Relaxed structures: CaHOAt

Films of CaHOAt with (010) faces were cut to different thicknesses. Each has the bulk's composition, and bare surfaces. Indices refer to the conventional cell of the ordered crystal (C2/m). The in-plane lattice was held at the bulk's, and all atoms relaxed.

CaHOAt (C2/m), relaxed in HSE06 (VASP):
{"group": "C2/m", "cell": {"a": 12.603, "b": 4.18, "c": 7.291, "beta": 109.22}, "sites": [["At", "4i", 0.0979, 0, 0.8101], ["Ca", "4i", 0.2157, 0, 0.2909], ["H", "4i", 0.0883, 0.5, 0.3654], ["O", "4i", 0.1681, 0.5, 0.3857]]}

The (010) surface of CaHOAt (C2/m), 6.2 Å film, relaxed in HSE06 (VASP):
24
Lattice="12.3755 0.164 0 -1.8635 7.0396 0 0 0 17.146" pbc="T T F"
At 4.67 1.538 5.917
At 5.842 5.665 5.917
H 10.251 1.979 6.287
H 0.261 5.224 6.287
Ca 7.575 3.052 6.648
Ca 2.937 4.152 6.648
O 9.4 1.885 6.719
O 1.112 5.319 6.719
Ca 9.165 0.638 8.573
H 6.323 1.556 8.573
O 7.205 1.948 8.573
At 1.155 2.026 8.573
At 9.357 5.178 8.573
O 3.308 5.255 8.573
H 4.189 5.647 8.573
Ca 1.347 6.566 8.573
O 9.4 1.885 10.427
O 1.112 5.319 10.427
Ca 7.575 3.052 10.498
Ca 2.937 4.152 10.498
H 10.251 1.979 10.859
H 0.261 5.224 10.859
At 4.67 1.538 11.229
At 5.842 5.665 11.229

The (010) surface of CaHOAt (C2/m), 6.2 Å film, relaxed in PBEsol (VASP):
24
Lattice="11.9403 0.0014 0 -1.8885 6.9503 0 0 0 17.146" pbc="T T F"
At 4.438 1.425 6.041
At 5.613 5.527 6.041
H 10.112 2.001 6.483
H -0.061 4.951 6.483
O 9.201 1.789 6.747
Ca 7.355 2.891 6.673
Ca 2.696 4.061 6.673
O 0.851 5.163 6.747
Ca 8.96 0.518 8.573
H 6.087 1.412 8.573
O 6.997 1.781 8.573
At 0.901 1.968 8.573
At 9.151 4.983 8.573
O 3.055 5.17 8.573
H 3.964 5.54 8.573
Ca 1.091 6.434 8.573
O 9.201 1.789 10.399
O 0.851 5.163 10.399
Ca 7.355 2.891 10.473
Ca 2.696 4.061 10.473
H 10.112 2.001 10.663
H -0.061 4.951 10.663
At 4.438 1.425 11.105
At 5.613 5.527 11.105

The (010) surface of CaHOAt (C2/m), 6.2 Å film, relaxed in r2SCAN (VASP):
24
Lattice="12.169 0.0193 0 -1.9142 7.0066 0 0 0 17.146" pbc="T T F"
At 4.525 1.452 5.99
At 5.729 5.574 5.99
H 10.223 1.978 6.383
H 0.032 5.048 6.383
O 9.339 1.801 6.718
Ca 7.481 2.924 6.651
Ca 2.774 4.102 6.651
O 0.916 5.225 6.718
Ca 9.126 0.532 8.573
H 6.248 1.408 8.573
O 7.134 1.8 8.573
At 0.952 1.993 8.573
At 9.302 5.033 8.573
O 3.121 5.226 8.573
H 4.007 5.618 8.573
Ca 1.129 6.494 8.573
O 9.339 1.801 10.428
O 0.916 5.225 10.428
Ca 7.481 2.924 10.495
Ca 2.774 4.102 10.495
H 10.223 1.978 10.763
H 0.032 5.048 10.763
At 4.525 1.452 11.156
At 5.729 5.574 11.156

The (010) surface of CaHOAt (C2/m), 8.3 Å film, relaxed in HSE06 (VASP):
32
Lattice="12.3755 0.164 0 -1.8635 7.0396 0 0 0 19.219" pbc="T T F"
At 4.732 1.548 6.086
H 9.953 1.867 6.063
H 0.559 5.336 6.063
At 5.78 5.656 6.086
O 9.227 1.848 6.687
O 1.285 5.356 6.687
Ca 7.485 3.1 6.965
Ca 3.027 4.104 6.965
At 0.882 1.958 8.267
At 9.63 5.245 8.267
Ca 9.168 0.53 8.473
Ca 1.344 6.674 8.473
O 7.48 2.076 8.978
O 3.032 5.127 8.978
H 6.615 1.762 9.275
H 3.897 5.442 9.275
H 11.017 2.004 9.944
H -0.504 5.2 9.944
O 10.151 1.689 10.241
O 0.361 5.514 10.241
Ca 8.464 3.236 10.746
Ca 2.048 3.968 10.746
At 4.374 1.644 10.952
At 6.138 5.56 10.952
Ca 10.147 0.666 12.254
Ca 0.365 6.538 12.254
O 8.405 1.918 12.532
O 2.108 5.285 12.532
At 0.524 2.054 13.133
At 9.988 5.15 13.133
H 7.678 1.898 13.156
H 2.834 5.305 13.156

The (010) surface of CaHOAt (C2/m), 8.3 Å film, relaxed in PBEsol (VASP):
32
Lattice="11.9403 0.0014 0 -1.8885 6.9503 0 0 0 19.219" pbc="T T F"
At 4.48 1.42 6.109
At 5.571 5.532 6.109
H 9.851 1.913 6.198
H 0.201 5.038 6.198
O 9.028 1.77 6.693
O 1.024 5.182 6.693
Ca 7.228 2.928 6.922
Ca 2.824 4.024 6.922
At 0.749 1.931 8.338
At 9.303 5.021 8.338
Ca 8.966 0.458 8.472
Ca 1.086 6.493 8.472
O 7.195 1.886 8.898
O 2.857 5.066 8.898
H 6.309 1.538 9.15
H 3.743 5.413 9.15
H 10.657 1.939 10.069
H -0.606 5.013 10.069
O 9.771 1.591 10.321
O 0.281 5.36 10.321
Ca 8 3.019 10.747
Ca 2.052 3.933 10.747
At 4.277 1.545 10.881
At 5.775 5.407 10.881
Ca 9.738 0.549 12.297
Ca 0.314 6.402 12.297
O 7.938 1.707 12.526
O 2.114 5.244 12.526
H 7.115 1.564 13.021
H 2.937 5.388 13.021
At 0.545 2.056 13.11
At 9.506 4.895 13.11

The (010) surface of CaHOAt (C2/m), 8.3 Å film, relaxed in r2SCAN (VASP):
32
Lattice="12.169 0.0193 0 -1.9142 7.0066 0 0 0 19.219" pbc="T T F"
At 4.578 1.45 6.077
H 9.964 1.889 6.123
H 0.291 5.137 6.123
At 5.677 5.575 6.077
O 9.178 1.782 6.665
O 1.077 5.244 6.665
Ca 7.367 2.961 6.899
Ca 2.888 4.065 6.899
At 0.783 1.954 8.312
At 9.471 5.072 8.312
Ca 9.131 0.464 8.462
Ca 1.124 6.562 8.462
O 7.346 1.914 8.9
O 2.908 5.112 8.9
H 6.48 1.554 9.149
H 3.774 5.472 9.149
H 10.816 1.979 10.07
H -0.561 5.047 10.07
O 9.95 1.618 10.319
O 0.305 5.408 10.319
Ca 8.165 3.069 10.757
Ca 2.089 3.957 10.757
At 4.344 1.559 10.907
At 5.911 5.467 10.907
Ca 9.93 0.571 12.32
Ca 0.325 6.455 12.32
O 8.119 1.75 12.554
O 2.136 5.276 12.554
H 7.332 1.644 13.096
At 0.55 2.063 13.142
At 9.705 4.963 13.142
H 2.922 5.382 13.096

The (010) surface of CaHOAt (C2/m), 10.4 Å film, relaxed in HSE06 (VASP):
40
Lattice="12.3755 0.164 0 -1.8635 7.0396 0 0 0 21.292" pbc="T T F"
At 4.669 1.544 6.148
H 10.091 1.9 6.057
H 0.421 5.304 6.057
At 5.843 5.66 6.148
O 9.369 1.874 6.686
O 1.143 5.33 6.686
Ca 7.529 3.018 6.866
Ca 2.983 4.185 6.866
At 0.748 1.962 8.231
At 9.764 5.242 8.231
Ca 9.473 0.685 8.572
Ca 1.04 6.518 8.572
O 7.64 2.117 8.924
O 2.872 5.087 8.924
H 6.803 1.722 9.21
H 3.709 5.482 9.21
At 4.439 1.592 10.646
O 10.069 1.681 10.646
H 11.012 1.887 10.646
Ca 8.501 3.375 10.646
Ca 2.011 3.829 10.646
H -0.5 5.316 10.646
O 0.444 5.523 10.646
At 6.073 5.611 10.646
H 6.803 1.722 12.082
H 3.709 5.482 12.082
O 7.64 2.117 12.368
O 2.872 5.087 12.368
Ca 9.473 0.685 12.72
Ca 1.04 6.518 12.72
At 0.748 1.962 13.061
At 9.764 5.242 13.061
Ca 7.529 3.018 14.426
Ca 2.983 4.185 14.426
O 9.369 1.874 14.606
O 1.143 5.33 14.606
At 4.669 1.544 15.144
At 5.843 5.66 15.144
H 10.091 1.9 15.235
H 0.421 5.304 15.235

The (010) surface of CaHOAt (C2/m), 10.4 Å film, relaxed in PBEsol (VASP):
40
Lattice="11.9403 0.0014 0 -1.8885 6.9503 0 0 0 21.292" pbc="T T F"
At 4.424 1.412 6.212
H 9.929 1.927 6.176
H 0.123 5.025 6.176
At 5.628 5.54 6.212
O 9.119 1.778 6.691
O 0.933 5.174 6.691
Ca 7.259 2.854 6.861
Ca 2.792 4.098 6.861
At 0.631 1.936 8.291
At 9.421 5.015 8.291
Ca 9.215 0.587 8.569
Ca 0.837 6.365 8.569
O 7.336 1.923 8.884
O 2.716 5.029 8.884
H 6.48 1.516 9.152
H 3.572 5.435 9.152
At 4.278 1.494 10.646
O 9.721 1.567 10.646
H 10.668 1.825 10.646
Ca 8.089 3.157 10.646
Ca 1.963 3.794 10.646
H -0.617 5.127 10.646
O 0.331 5.385 10.646
At 5.773 5.458 10.646
H 6.48 1.516 12.14
H 3.572 5.435 12.14
O 7.336 1.923 12.408
O 2.716 5.029 12.408
Ca 9.215 0.587 12.723
Ca 0.837 6.365 12.723
At 0.631 1.936 13.001
At 9.421 5.015 13.001
Ca 7.259 2.854 14.431
Ca 2.792 4.098 14.431
O 9.119 1.778 14.601
O 0.933 5.174 14.601
At 4.424 1.412 15.08
H 9.929 1.927 15.116
H 0.123 5.025 15.116
At 5.628 5.54 15.08

The (010) surface of CaHOAt (C2/m), 10.4 Å film, relaxed in r2SCAN (VASP):
40
Lattice="12.169 0.0193 0 -1.9142 7.0066 0 0 0 21.292" pbc="T T F"
At 4.52 1.443 6.143
H 10.024 1.879 6.06
H 0.231 5.146 6.06
At 5.735 5.583 6.143
O 9.265 1.793 6.644
O 0.99 5.233 6.644
Ca 7.391 2.887 6.822
Ca 2.864 4.139 6.822
At 0.657 1.957 8.252
At 9.598 5.069 8.252
Ca 9.402 0.617 8.549
Ca 0.853 6.409 8.549
O 7.497 1.962 8.874
O 2.758 5.064 8.874
H 6.667 1.531 9.135
H 3.588 5.495 9.135
At 4.349 1.498 10.646
O 9.903 1.613 10.646
H 10.837 1.872 10.646
Ca 8.251 3.221 10.646
Ca 2.004 3.805 10.646
H -0.582 5.154 10.646
O 0.351 5.413 10.646
At 5.906 5.528 10.646
H 6.667 1.531 12.157
H 3.588 5.495 12.157
O 7.497 1.962 12.418
O 2.758 5.064 12.418
Ca 9.402 0.617 12.743
Ca 0.853 6.409 12.743
At 0.657 1.957 13.04
At 9.598 5.069 13.04
Ca 7.391 2.887 14.47
Ca 2.864 4.139 14.47
O 9.265 1.793 14.648
O 0.99 5.233 14.648
At 4.52 1.443 15.149
At 5.735 5.583 15.149
H 10.024 1.879 15.232
H 0.231 5.146 15.232
